Relaxed point defects in MnFeCoNi (F-43m)

Each is one defect in a periodic cell, named by the atoms that it adds and removes. Nearby atoms may have rearranged, and its site needn't be the most stable one. Unless it was free, the lattice is the bulk crystal's, which may come from another functional.

One Mn vacancy (Co16Fe16Mn15Ni16, net moment 147.2 μB), relaxed in r2SCAN:
63
Lattice="-5.757 5.757 -5.757 5.757 5.757 -5.757 5.757 -5.757 -5.757" pbc="T T T"
Fe 5.747 5.747 -14.411
Ni 4.309 4.309 -12.943
Co 7.188 4.306 -12.941
Co 4.306 7.189 -12.941
Mn 2.856 2.857 -11.505
Fe 5.747 2.869 -11.505
Mn 8.638 2.856 -11.505
Fe 2.869 5.747 -11.505
Mn 5.747 5.747 -11.505
Mn 2.856 8.638 -11.505
Co 1.396 1.396 -10.099
Ni 4.309 1.429 -10.067
Co 7.184 1.432 -10.064
Ni 10.083 1.411 -10.084
Ni 1.428 4.31 -10.067
Co 4.306 4.306 -10.068
Ni 7.185 4.309 -10.067
Co 1.431 7.184 -10.064
Ni 4.309 7.186 -10.067
Ni 1.411 10.083 -10.084
Mn 2.856 -0.009 -8.639
Fe 5.747 -0.01 -8.626
Mn 8.638 -0.01 -8.639
Mn -0.01 2.856 -8.639
Fe 2.865 2.865 -8.63
Mn 5.747 2.881 -8.614
Fe 8.622 2.873 -8.623
Fe -0.01 5.747 -8.626
Mn 2.881 5.748 -8.614
Fe 5.747 5.748 -8.599
Mn -0.01 8.638 -8.639
Fe 2.872 8.622 -8.623
Ni 4.309 -1.447 -7.186
Co 7.188 -1.446 -7.189
Ni 1.428 1.428 -7.186
Co 4.306 1.427 -7.189
Ni 7.185 1.428 -7.186
Ni -1.448 4.309 -7.186
Co 1.427 4.306 -7.189
Ni 4.326 4.326 -7.169
Co 7.153 4.342 -7.154
Co -1.447 7.189 -7.189
Ni 1.428 7.185 -7.186
Co 4.341 7.153 -7.154
Fe 5.747 -2.916 -5.748
Fe 2.869 -0.01 -5.748
Mn 5.747 -0.01 -5.748
Fe -0.01 2.869 -5.748
Mn 2.881 2.881 -5.748
Fe 5.747 2.896 -5.748
Fe -2.916 5.748 -5.748
Mn -0.01 5.747 -5.748
Fe 2.896 5.747 -5.748
Co 4.306 -1.446 -4.307
Co 1.431 1.432 -4.311
Ni 4.309 1.428 -4.31
Co -1.447 4.306 -4.307
Ni 1.428 4.309 -4.31
Co 4.341 4.341 -4.342
Mn 2.856 -0.01 -2.857
Mn -0.01 2.857 -2.857
Fe 2.873 2.873 -2.873
Ni 1.412 1.412 -1.412

One Fe vacancy (Co16Fe15Mn16Ni16, net moment 148.1 μB), relaxed in r2SCAN:
63
Lattice="-5.757 5.757 -5.757 5.757 5.757 -5.757 5.757 -5.757 -5.757" pbc="T T T"
Mn 2.885 5.766 -14.388
Ni 1.442 1.444 -12.95
Ni 7.198 1.488 -12.955
Ni 4.313 4.315 -12.95
Co 1.441 4.316 -12.949
Mn 0.007 0.015 -11.499
Fe 2.881 0.003 -11.511
Fe 8.639 0.007 -11.507
Fe -0.002 2.879 -11.507
Mn 2.887 2.87 -11.478
Fe 5.754 2.876 -11.511
Fe 2.878 5.759 -11.507
Mn 5.742 5.75 -11.499
Mn 2.874 8.629 -11.505
Ni 1.442 -1.437 -10.07
Co 1.427 1.447 -10.067
Ni 4.375 1.382 -10.132
Co 7.193 1.432 -10.081
Co -1.427 4.315 -10.059
Ni 1.413 4.344 -10.147
Co 4.31 4.33 -10.067
Ni 7.194 4.315 -10.07
Co 1.442 7.184 -10.059
Ni 7.198 -1.441 -10.026
Ni -1.41 1.475 -10.039
Ni 4.282 7.167 -10.039
Fe -0.002 0.006 -8.634
Mn 2.887 0.036 -8.644
Fe 5.754 0.003 -8.638
Fe -2.875 2.881 -8.633
Co 2.864 2.893 -8.621
Mn 5.721 2.87 -8.644
Fe -0.007 5.764 -8.639
Fe 5.751 5.759 -8.634
Mn -0.009 8.64 -8.642
Fe 2.876 8.632 -8.633
Mn 0.142 2.983 -8.531
Mn 2.774 5.615 -8.531
Co 1.441 -1.436 -7.198
Ni 4.313 -1.437 -7.198
Ni 1.413 1.367 -7.17
Co 4.31 1.447 -7.184
Ni 7.194 1.444 -7.198
Co -1.427 1.455 -7.199
Ni -1.488 4.316 -7.198
Ni 4.39 4.344 -7.17
Co 7.193 4.316 -7.198
Co -1.432 7.189 -7.193
Co 4.302 7.184 -7.199
Mn 2.774 2.983 -5.899
Mn 0.099 5.658 -5.855
Fe 2.878 0.006 -5.755
Mn 5.742 0.015 -5.763
Fe 5.751 2.879 -5.755
Mn 2.885 -2.874 -5.748
Fe -0.007 2.875 -5.75
Co 1.442 1.455 -4.329
Ni 4.282 1.475 -4.347
Co -1.432 4.321 -4.324
Co 4.302 4.315 -4.329
Mn 2.874 0.009 -2.885
Mn -0.009 2.872 -2.874
Fe 2.876 2.881 -2.882

One Co vacancy (Co15Fe16Mn16Ni16, net moment 149.4 μB), relaxed in r2SCAN:
63
Lattice="-5.757 5.757 -5.757 5.757 5.757 -5.757 5.757 -5.757 -5.757" pbc="T T T"
Co 4.328 4.328 -15.834
Fe 2.879 2.879 -14.388
Mn 5.749 2.877 -14.384
Mn 2.877 5.749 -14.384
Co 4.307 1.441 -12.943
Co 1.441 4.307 -12.943
Ni 4.289 4.289 -12.924
Fe 2.877 0.002 -11.512
Fe 0.002 2.877 -11.512
Fe 5.752 2.879 -11.514
Mn 5.749 5.749 -11.513
Fe 2.879 5.752 -11.514
Mn 0.09 0.09 -11.424
Mn 2.788 2.788 -11.424
Co 4.307 -1.429 -10.073
Ni 4.368 1.439 -10.075
Co 7.196 1.439 -10.075
Ni 10.025 1.439 -10.075
Co -1.429 4.307 -10.073
Co 4.307 4.307 -10.077
Ni 1.439 4.368 -10.075
Co 1.439 7.196 -10.075
Ni 1.439 10.025 -10.075
Mn 2.788 0.09 -8.726
Mn 0.09 2.788 -8.726
Fe 2.879 -2.874 -8.635
Mn 5.749 -2.87 -8.637
Fe 0.002 0.002 -8.637
Fe 5.752 0 -8.635
Fe -2.874 2.879 -8.635
Fe 2.877 2.877 -8.637
Mn 5.758 2.887 -8.627
Mn -2.87 5.749 -8.637
Fe 0 5.752 -8.635
Mn 2.887 5.758 -8.627
Co 4.328 -4.32 -7.186
Co 1.441 -1.429 -7.207
Ni 4.289 -1.41 -7.225
Co -1.429 1.441 -7.207
Co 4.307 1.437 -7.207
Ni 7.196 1.439 -7.196
Co -4.32 4.328 -7.186
Ni -1.41 4.289 -7.225
Co 1.437 4.307 -7.207
Ni 4.347 4.347 -7.167
Ni 1.439 7.196 -7.196
Ni 1.439 1.439 -7.146
Mn 2.877 -2.87 -5.765
Fe 2.879 0 -5.762
Mn 5.749 0.001 -5.765
Mn -2.87 2.877 -5.765
Fe 0 2.879 -5.762
Mn 2.887 2.887 -5.756
Fe 5.757 2.883 -5.757
Mn 0.001 5.749 -5.765
Fe 2.883 5.757 -5.757
Ni 1.439 -1.439 -4.318
Ni -1.439 1.439 -4.318
Co 1.439 1.439 -4.318
Ni 4.318 1.439 -4.318
Ni 1.439 4.318 -4.318
Fe 0 0 -2.874
Ni 1.439 1.439 -1.489

One Ni vacancy (Co16Fe16Mn16Ni15, net moment 150 μB), relaxed in r2SCAN:
63
Lattice="-5.757 5.757 -5.757 5.757 5.757 -5.757 5.757 -5.757 -5.757" pbc="T T T"
Co 4.318 4.318 -15.791
Ni 4.318 4.318 -12.953
Fe 2.877 0.003 -11.511
Mn 5.759 0.008 -11.506
Fe 0.003 2.877 -11.511
Mn 2.87 2.87 -11.512
Fe 5.76 2.876 -11.512
Mn 8.627 2.876 -11.506
Mn 0.008 5.759 -11.506
Fe 2.876 5.76 -11.512
Mn 2.876 8.627 -11.506
Co 1.421 1.421 -10.093
Ni 10.077 1.428 -10.086
Ni 4.32 1.45 -10.064
Co 7.178 1.458 -10.056
Ni 1.45 4.32 -10.064
Co 4.318 4.318 -10.115
Ni 7.185 4.315 -10.064
Co 1.458 7.178 -10.056
Ni 4.315 7.185 -10.064
Ni 1.428 10.077 -10.086
Fe 0.003 0.003 -8.637
Mn 2.87 0.002 -8.644
Fe 5.76 0.002 -8.638
Mn 8.627 0.008 -8.638
Mn 0.002 2.87 -8.644
Fe 2.918 2.918 -8.596
Fe 8.634 2.876 -8.638
Mn 5.679 2.956 -8.558
Mn 2.956 5.679 -8.558
Fe 5.717 5.717 -8.596
Fe 0.002 5.76 -8.638
Mn 0.008 8.627 -8.638
Fe 2.876 8.634 -8.638
Co 4.318 -4.277 -7.196
Co 1.439 -1.439 -7.196
Ni 4.318 -1.439 -7.196
Co 7.196 -1.439 -7.196
Co -1.439 1.439 -7.196
Co 4.318 1.399 -7.196
Ni 1.45 1.45 -7.194
Ni 7.185 1.45 -7.199
Co -4.277 4.318 -7.196
Ni -1.439 4.318 -7.196
Co 1.399 4.318 -7.196
Co -1.439 7.196 -7.196
Ni 1.45 7.185 -7.199
Mn 0.008 0.008 -5.755
Fe 2.876 0.002 -5.754
Fe 0.002 2.876 -5.754
Fe 5.717 2.918 -5.797
Mn 2.956 2.956 -5.835
Fe 2.918 5.717 -5.797
Mn 5.679 5.679 -5.835
Co 4.318 -1.439 -4.318
Co 1.458 1.458 -4.336
Ni 4.315 1.45 -4.329
Co -1.439 4.318 -4.318
Ni 1.45 4.315 -4.329
Mn 2.876 0.008 -2.887
Mn 0.008 2.876 -2.887
Fe 2.876 2.876 -2.88
Ni 1.428 1.428 -1.437
